Relaxed structures from a DFT study of Ti(N(CH3)2)(NH2)Cp adsorbed on N/Ti-terminated TiN(100)

They can include metastable forms and reference structures, such as a clean host or a free molecule. Learned potentials proposed many of the starting structures, and made any amorphous part.

A slab (C7H13N62Ti61), relaxed in rev-vdW-DF2 with the first 60 atoms held:
143
Lattice="12.3329 0 0 -5.8037 10.882 0 0 0 25" pbc="T T F"
N 0.01 0 6
Ti 7.627 0.363 6
N 2.912 0.726 6
Ti 10.529 1.088 6
N 5.814 1.451 6
Ti 1.098 1.814 6
N 8.716 2.176 6
Ti 4 2.539 6
N -0.715 2.902 6
Ti 6.902 3.265 6
N 2.186 3.627 6
Ti 9.804 3.99 6
N 5.088 4.353 6
Ti 0.373 4.715 6
N 7.99 5.078 6
Ti 3.275 5.441 6
N -1.441 5.804 6
Ti 6.177 6.167 6
N 1.461 6.529 6
Ti -3.255 6.892 6
N 4.363 7.255 6
Ti -0.353 7.617 6
N 7.265 7.98 6
Ti 2.549 8.343 6
N -2.166 8.706 6
Ti 5.451 9.068 6
N 0.736 9.431 6
Ti -3.98 9.794 6
N 3.637 10.156 6
Ti -1.078 10.519 6
Ti 0.01 0 8.115
N 7.627 0.363 8.115
Ti 2.912 0.726 8.115
N 10.529 1.088 8.115
Ti 5.814 1.451 8.115
N 1.098 1.814 8.115
Ti 8.716 2.176 8.115
N 4 2.539 8.115
Ti -0.715 2.902 8.115
N 6.902 3.265 8.115
Ti 2.186 3.627 8.115
N 9.804 3.99 8.115
Ti 5.088 4.353 8.115
N 0.373 4.715 8.115
Ti 7.99 5.078 8.115
N 3.275 5.441 8.115
Ti -1.441 5.804 8.115
N 6.177 6.167 8.115
Ti 1.461 6.529 8.115
N -3.255 6.892 8.115
Ti 4.363 7.255 8.115
N -0.353 7.617 8.115
Ti 7.265 7.98 8.115
N 2.549 8.343 8.115
Ti -2.166 8.706 8.115
N 5.451 9.068 8.115
Ti 0.736 9.431 8.115
N -3.98 9.794 8.115
Ti 3.637 10.156 8.115
N -1.078 10.519 8.115
Ti 7.628 0.366 10.216
N 2.909 0.723 10.243
Ti 10.525 1.088 10.218
N 5.811 1.443 10.246
Ti 1.097 1.813 10.218
N 8.716 2.182 10.242
Ti 4.004 2.537 10.214
N -0.718 2.902 10.24
Ti 6.903 3.268 10.216
N 2.18 3.628 10.243
Ti 9.808 4.014 10.234
N 5.088 4.352 10.237
Ti 0.35 4.727 10.23
Ti 3.274 5.436 10.215
Ti 6.185 6.169 10.224
N 1.454 6.532 10.242
N 4.36 7.254 10.239
Ti -0.391 7.608 10.233
Ti 2.546 8.345 10.216
N -2.168 8.705 10.25
Ti 5.451 9.069 10.224
N 0.731 9.426 10.243
Ti -3.966 9.772 10.234
N 3.634 10.158 10.242
Ti -1.093 10.497 10.227
N -5.791 10.88 10.248
N 7.996 5.086 10.267
N -1.442 5.803 10.255
N 7.272 7.977 10.268
Ti -3.23 6.898 10.385
Ti 0.005 0.015 12.237
Ti 2.908 0.737 12.231
Ti 5.811 1.458 12.233
Ti 8.718 2.155 12.232
Ti -0.716 2.891 12.233
Ti 2.185 3.624 12.232
Ti 5.064 4.35 12.226
Ti 1.474 6.53 12.228
Ti 4.343 7.246 12.226
Ti 0.75 9.441 12.226
Ti 3.635 10.153 12.236
Ti 7.954 5.027 12.282
Ti 7.21 8.007 12.289
N 7.625 0.361 12.39
N 10.524 1.086 12.396
N 1.096 1.814 12.392
N 3.996 2.537 12.391
N 6.894 3.26 12.406
N 9.799 3.961 12.355
N 0.396 4.697 12.364
N 3.27 5.438 12.392
Ti -1.413 5.787 12.407
N 6.144 6.158 12.355
N -0.325 7.627 12.36
N 2.546 8.343 12.391
Ti -2.152 8.723 12.401
N 5.442 9.067 12.405
N -3.995 9.818 12.381
N -1.063 10.549 12.351
N -3.27 6.879 12.47
Ti -3.103 6.895 14.488
N -2.182 8.754 14.535
N -1.345 5.719 14.617
H 6.211 7.714 14.646
H 6.743 5.046 14.749
H -0.51 3.778 14.848
H 10.03 3.833 14.82
H 0.022 7.343 14.786
H -2.737 9.54 14.884
H 0.735 5.732 15.045
H -1.276 8.807 15.01
C -1.406 4.361 15.165
C -0.168 6.355 15.223
C 7.006 7.235 15.22
C 7.279 5.827 15.284
C 7.83 7.873 16.182
H -1.395 4.37 16.273
C 8.262 5.628 16.288
H -0.277 6.457 16.322
H -4.47 8.943 16.373
H 8.676 4.669 16.583
C 8.61 6.888 16.837
H -2.973 7.069 17.603

A slab (C7H13N62Ti61), relaxed in rev-vdW-DF2 with the first 60 atoms held:
143
Lattice="12.3329 0 0 -5.8037 10.882 0 0 0 25" pbc="T T F"
N 0.01 0 6
Ti 7.627 0.363 6
N 2.912 0.726 6
Ti 10.529 1.088 6
N 5.814 1.451 6
Ti 1.098 1.814 6
N 8.716 2.176 6
Ti 4 2.539 6
N -0.715 2.902 6
Ti 6.902 3.265 6
N 2.186 3.627 6
Ti 9.804 3.99 6
N 5.088 4.353 6
Ti 0.373 4.715 6
N 7.99 5.078 6
Ti 3.275 5.441 6
N -1.441 5.804 6
Ti 6.177 6.167 6
N 1.461 6.529 6
Ti -3.255 6.892 6
N 4.363 7.255 6
Ti -0.353 7.617 6
N 7.265 7.98 6
Ti 2.549 8.343 6
N -2.166 8.706 6
Ti 5.451 9.068 6
N 0.736 9.431 6
Ti -3.98 9.794 6
N 3.637 10.156 6
Ti -1.078 10.519 6
Ti 0.01 0 8.115
N 7.627 0.363 8.115
Ti 2.912 0.726 8.115
N 10.529 1.088 8.115
Ti 5.814 1.451 8.115
N 1.098 1.814 8.115
Ti 8.716 2.176 8.115
N 4 2.539 8.115
Ti -0.715 2.902 8.115
N 6.902 3.265 8.115
Ti 2.186 3.627 8.115
N 9.804 3.99 8.115
Ti 5.088 4.353 8.115
N 0.373 4.715 8.115
Ti 7.99 5.078 8.115
N 3.275 5.441 8.115
Ti -1.441 5.804 8.115
N 6.177 6.167 8.115
Ti 1.461 6.529 8.115
N -3.255 6.892 8.115
Ti 4.363 7.255 8.115
N -0.353 7.617 8.115
Ti 7.265 7.98 8.115
N 2.549 8.343 8.115
Ti -2.166 8.706 8.115
N 5.451 9.068 8.115
Ti 0.736 9.431 8.115
N -3.98 9.794 8.115
Ti 3.637 10.156 8.115
N -1.078 10.519 8.115
Ti 7.614 0.338 10.233
N 2.917 0.722 10.242
Ti 10.523 1.089 10.217
N 5.812 1.444 10.243
Ti 1.092 1.812 10.213
N 8.71 2.171 10.247
Ti 4.006 2.538 10.216
N -0.718 2.901 10.238
Ti 6.905 3.264 10.22
N 2.187 3.625 10.238
Ti 9.807 3.995 10.221
N 5.092 4.35 10.242
Ti 0.368 4.725 10.222
N 7.996 5.081 10.247
Ti 3.277 5.439 10.22
Ti 6.18 6.16 10.216
Ti -3.232 6.905 10.235
N 4.361 7.255 10.243
N 7.266 7.977 10.244
Ti 2.525 8.348 10.232
Ti 5.448 9.07 10.216
Ti -3.96 9.78 10.224
N 3.636 10.154 10.239
Ti -1.069 10.481 10.233
N -5.791 10.878 10.244
N -1.436 5.814 10.267
N 1.456 6.534 10.268
N -2.167 8.705 10.25
N 0.735 9.429 10.255
Ti -0.357 7.642 10.386
Ti 2.902 0.737 12.223
Ti 5.812 1.468 12.231
Ti 8.722 2.178 12.234
Ti -0.705 2.88 12.226
Ti 2.189 3.607 12.225
Ti 5.086 4.349 12.236
Ti 7.971 5.074 12.239
Ti 4.381 7.254 12.23
Ti 7.255 7.976 12.23
Ti 3.651 10.157 12.234
Ti -5.797 10.879 12.232
Ti -1.466 5.751 12.289
Ti 1.514 6.493 12.282
N 7.646 0.388 12.362
N 10.53 1.085 12.39
N 1.098 1.808 12.39
N 4.001 2.536 12.392
N 6.902 3.263 12.394
N 9.805 3.981 12.405
N 0.383 4.684 12.355
N 3.279 5.432 12.407
N 6.177 6.161 12.391
N -3.277 6.878 12.378
N 2.58 8.339 12.357
Ti -2.187 8.724 12.4
N 5.452 9.064 12.395
Ti 0.752 9.455 12.407
N -4.009 9.808 12.353
N -1.086 10.547 12.36
N -0.34 7.602 12.47
Ti -0.351 7.77 14.488
N -2.213 8.686 14.536
N 0.823 9.531 14.615
H -1.175 4.753 14.653
H 1.495 5.28 14.743
H 4.997 0.01 14.783
H 2.712 8.579 14.819
H 2.76 10.373 14.846
H -2.998 8.128 14.883
H 6.605 0.73 15.038
H -2.267 9.59 15.014
C -0.692 5.547 15.223
C 2.181 9.475 15.163
C 0.182 10.706 15.219
C 0.717 5.818 15.281
C -1.323 6.374 16.188
C 0.923 6.801 16.283
H 2.171 9.487 16.271
H 0.083 10.599 16.319
H -2.392 6.41 16.384
H 1.885 7.215 16.572
C -0.333 7.152 16.837
H -0.509 7.904 17.603
